Relaxed point defects in NaSiSe2 (P2/c)

Each is one defect in a periodic cell, named by the atoms that it adds and removes. Nearby atoms may have rearranged, and its site needn't be the most stable one. Unless it was free, the lattice is the bulk crystal's, which may come from another functional.

One interstitial Na atom (Na33Se64Si32, charge +1), relaxed in r2SCAN+rVV10:
129
Lattice="-6.3134 7.9511 11.386 6.3134 7.9511 -11.386 -17.9088 0 0.027" pbc="T T T"
Na -7.116 7.95 -11.358
Si -1.58 8.111 -10.851
Si -10.584 8.067 -10.828
Se -10.881 7.78 -8.525
Se -6.438 7.831 -8.452
Se -1.927 7.798 -8.547
Se 2.44 7.79 -8.521
Na -8.706 9.979 -8.446
Si -12.141 9.705 -7.973
Si -3.137 9.732 -7.968
Si 2.112 8.097 -6.208
Si -6.84 8.121 -6.132
Na -10.273 3.976 -5.673
Na -1.319 3.975 -5.686
Na 3.15 3.976 -5.682
Se -12.614 5.975 -5.718
Se -3.652 5.992 -5.745
Se -8.047 6.181 -5.66
Se 0.902 6.158 -5.688
Se -12.49 9.734 -5.669
Se -3.529 9.755 -5.671
Na 3.148 11.901 -5.721
Se -7.935 9.943 -5.595
Se 1.007 9.911 -5.642
Si -13.71 7.795 -5.154
Si -4.734 7.808 -5.153
Si 0.541 6.179 -3.383
Si -8.406 6.19 -3.35
Se -9.471 4.278 -2.961
Se -0.518 4.266 -2.975
Se -9.475 12.241 -2.951
Se -0.557 12.214 -2.977
Na 1.557 10.128 -2.862
Na -7.37 2.2 -2.84
Na 1.571 2.207 -2.841
Na -2.897 5.939 -2.845
Na -11.844 5.957 -2.825
Se -14.039 8.096 -2.844
Se -9.662 8.105 -2.809
Se -5.064 8.106 -2.849
Se -0.721 8.086 -2.827
Na -7.366 10.155 -2.811
Na -2.915 13.904 -2.844
Se -14.222 4.267 -2.659
Se -5.277 4.281 -2.705
Se -14.227 12.202 -2.717
Se -5.279 12.237 -2.693
Si -15.294 6.183 -2.288
Si -6.328 6.195 -2.289
Si -15.337 14.08 -2.335
Si -6.338 14.15 -2.301
Si -9.968 7.798 -0.501
Si -1.065 7.788 -0.518
Se -11.165 1.846 0.046
Se -2.235 1.787 0.008
Se -15.7 1.902 -0.001
Se -6.798 1.969 -0.048
Na -17.89 3.978 0.018
Na -8.879 4.021 0.001
Na -4.468 3.976 -0.004
Se -2.145 5.96 0.05
Se -15.677 6.171 0.016
Se -6.667 6.177 0.019
Se -11.187 9.729 0.024
Se -2.289 9.722 -0.005
Se -15.813 9.924 -0.04
Se -6.808 9.94 -0.035
Na -13.442 11.726 -0.03
Na -8.974 11.921 0.023
Na -4.486 11.925 0.018
Na -0.075 11.878 0.014
Se -11.162 14 0.043
Se -15.697 14.055 -0.002
Se -6.721 14.113 0.006
Na -13.421 4.176 0.071
Se -11.05 5.975 0.081
Se -2.155 13.932 0.062
Si -16.895 8.102 0.542
Si -7.889 8.113 0.532
Si -2.617 1.75 2.315
Si -11.569 9.717 2.328
Si -2.626 9.705 2.304
Si -11.526 1.822 2.379
Se -3.676 3.664 2.707
Se -12.641 11.634 2.7
Se -3.677 11.62 2.719
Se -12.637 3.7 2.759
Na -1.589 5.747 2.825
Se -8.234 7.814 2.841
Na -6.039 1.996 2.858
Na -10.512 5.773 2.876
Se -17.201 7.795 2.851
Se -12.825 7.805 2.885
Se -3.89 7.795 2.864
Na -15.019 9.944 2.866
Na -6.056 9.96 2.86
Na -10.523 13.693 2.856
Na -1.584 13.701 2.854
Se -17.389 3.661 2.992
Se -8.398 3.687 2.992
Se -17.392 11.623 3.002
Se -8.435 11.634 2.988
Si -18.457 9.71 3.391
Si -9.496 9.722 3.397
Si -13.153 8.106 5.196
Si -4.219 8.092 5.168
Se -18.929 5.958 5.637
Na -16.591 3.975 5.714
Na -12.103 4.001 5.736
Na -7.631 3.976 5.7
Se -9.961 5.989 5.656
Se -5.424 6.147 5.687
Se -14.374 6.167 5.711
Se -18.815 9.721 5.701
Se -9.857 9.743 5.702
Na -12.104 11.926 5.695
Se -14.249 9.926 5.758
Se -5.301 9.909 5.76
Si -20.022 7.781 6.175
Si -11.067 7.803 6.222
Si -14.722 6.196 8.014
Si -5.817 6.169 7.984
Na -18.158 5.924 8.487
Se -20.421 8.071 8.496
Se -11.395 8.11 8.536
Se -15.982 8.122 8.566
Se -7.027 8.103 8.561
Si -16.278 7.834 10.869
Si -7.374 7.79 10.865

One Na vacancy (Na31Se64Si32, charge -1), relaxed in r2SCAN+rVV10:
127
Lattice="-6.3134 7.9511 11.386 6.3134 7.9511 -11.386 -17.9088 0 0.027" pbc="T T T"
Si -10.551 8.112 -10.859
Si -1.613 8.111 -10.87
Se -1.933 7.809 -8.559
Se -10.874 7.801 -8.54
Se -6.515 7.822 -8.518
Se 2.448 7.799 -8.502
Si -12.128 9.702 -7.973
Si -3.201 9.728 -8.028
Si -6.853 8.114 -6.219
Si 2.128 8.095 -6.188
Na -10.281 3.984 -5.67
Na -5.81 3.98 -5.68
Na -1.313 3.988 -5.688
Se -12.603 5.97 -5.701
Se -3.671 5.983 -5.743
Se -8.056 6.17 -5.679
Se 0.91 6.165 -5.657
Se -12.495 9.73 -5.666
Se -3.552 9.736 -5.715
Na -14.741 11.921 -5.666
Na -10.279 11.917 -5.673
Na -1.332 11.915 -5.684
Na -14.755 3.983 -5.593
Se -7.95 9.931 -5.644
Se 1.028 9.918 -5.629
Si -4.771 7.806 -5.184
Si -13.699 7.786 -5.126
Si -8.423 6.197 -3.372
Si 0.558 6.172 -3.344
Se -9.471 4.277 -2.971
Se -0.538 4.269 -2.973
Se -9.477 12.233 -2.97
Se -0.525 12.22 -2.978
Se -5.091 8.102 -2.87
Na -7.389 10.136 -2.851
Na -16.33 2.199 -2.8
Na -7.381 2.198 -2.833
Na -2.899 5.962 -2.843
Se -14.036 8.077 -2.826
Se -9.677 8.099 -2.806
Se -0.71 8.091 -2.813
Na -16.319 10.125 -2.814
Na -11.851 13.909 -2.824
Na -2.901 13.903 -2.845
Se -5.273 4.28 -2.706
Na -11.899 5.862 -2.733
Se -14.226 12.224 -2.696
Se -5.28 12.229 -2.714
Se -14.248 4.231 -2.628
Si -6.347 6.188 -2.305
Si -15.295 14.131 -2.283
Si -6.342 14.139 -2.304
Si -15.274 6.137 -2.246
Si -10 7.788 -0.487
Si -1.029 7.79 -0.502
Se -6.798 9.926 -0.052
Se -11.277 1.776 -0.028
Se -2.248 1.783 0.014
Se -15.725 1.939 -0.038
Se -6.835 1.987 -0.047
Na -17.815 3.992 0.037
Na -9.048 3.958 0.005
Na -4.477 3.975 0.007
Se -6.708 6.166 0
Se -2.261 9.723 0.012
Se -11.186 9.759 0.026
Se -15.782 9.935 -0.027
Na -13.432 11.926 0.02
Na -8.937 11.931 0.006
Na -4.478 11.926 0.007
Na -0.019 11.917 0.007
Se -15.679 14.092 0.014
Se -6.696 14.128 0.002
Se -11.14 6.01 0.077
Se -2.12 5.963 0.061
Se -15.588 6.174 0.069
Se -11.081 13.916 0.068
Se -2.157 13.924 0.065
Si -16.839 8.08 0.524
Si -7.911 8.115 0.517
Si -11.591 1.812 2.287
Si -2.608 1.761 2.319
Si -11.57 9.72 2.323
Si -2.614 9.712 2.318
Se -12.618 3.717 2.669
Se -3.682 3.669 2.719
Se -12.639 11.627 2.736
Se -3.676 11.622 2.728
Na -14.967 2.086 2.772
Na -10.537 5.749 2.839
Se -17.197 7.802 2.844
Se -8.236 7.809 2.834
Na -6.057 1.988 2.856
Na -19.483 5.751 2.873
Se -12.826 7.804 2.879
Se -3.871 7.796 2.874
Na -15.014 9.944 2.864
Na -6.056 9.948 2.857
Na -19.475 13.717 2.892
Na -10.545 13.726 2.855
Se -17.394 3.672 3.012
Se -8.418 3.68 2.986
Se -17.389 11.618 3.01
Se -8.431 11.631 2.991
Si -18.45 9.705 3.412
Si -9.495 9.719 3.391
Si -13.155 8.106 5.187
Si -4.199 8.099 5.185
Na -12.11 3.966 5.635
Se -9.968 5.989 5.638
Se -18.923 5.981 5.66
Se -14.363 6.166 5.709
Se -5.413 6.16 5.702
Se -18.816 9.735 5.718
Se -9.856 9.74 5.698
Se -14.256 9.921 5.766
Se -5.302 9.911 5.76
Si -20.024 7.795 6.24
Si -11.071 7.802 6.215
Si -14.729 6.195 8.015
Si -5.774 6.181 8.009
Se -20.353 8.096 8.548
Se -11.398 8.104 8.526
Se -15.981 8.099 8.583
Se -7.034 8.091 8.565
Si -16.338 7.82 10.903
Si -7.358 7.785 10.882
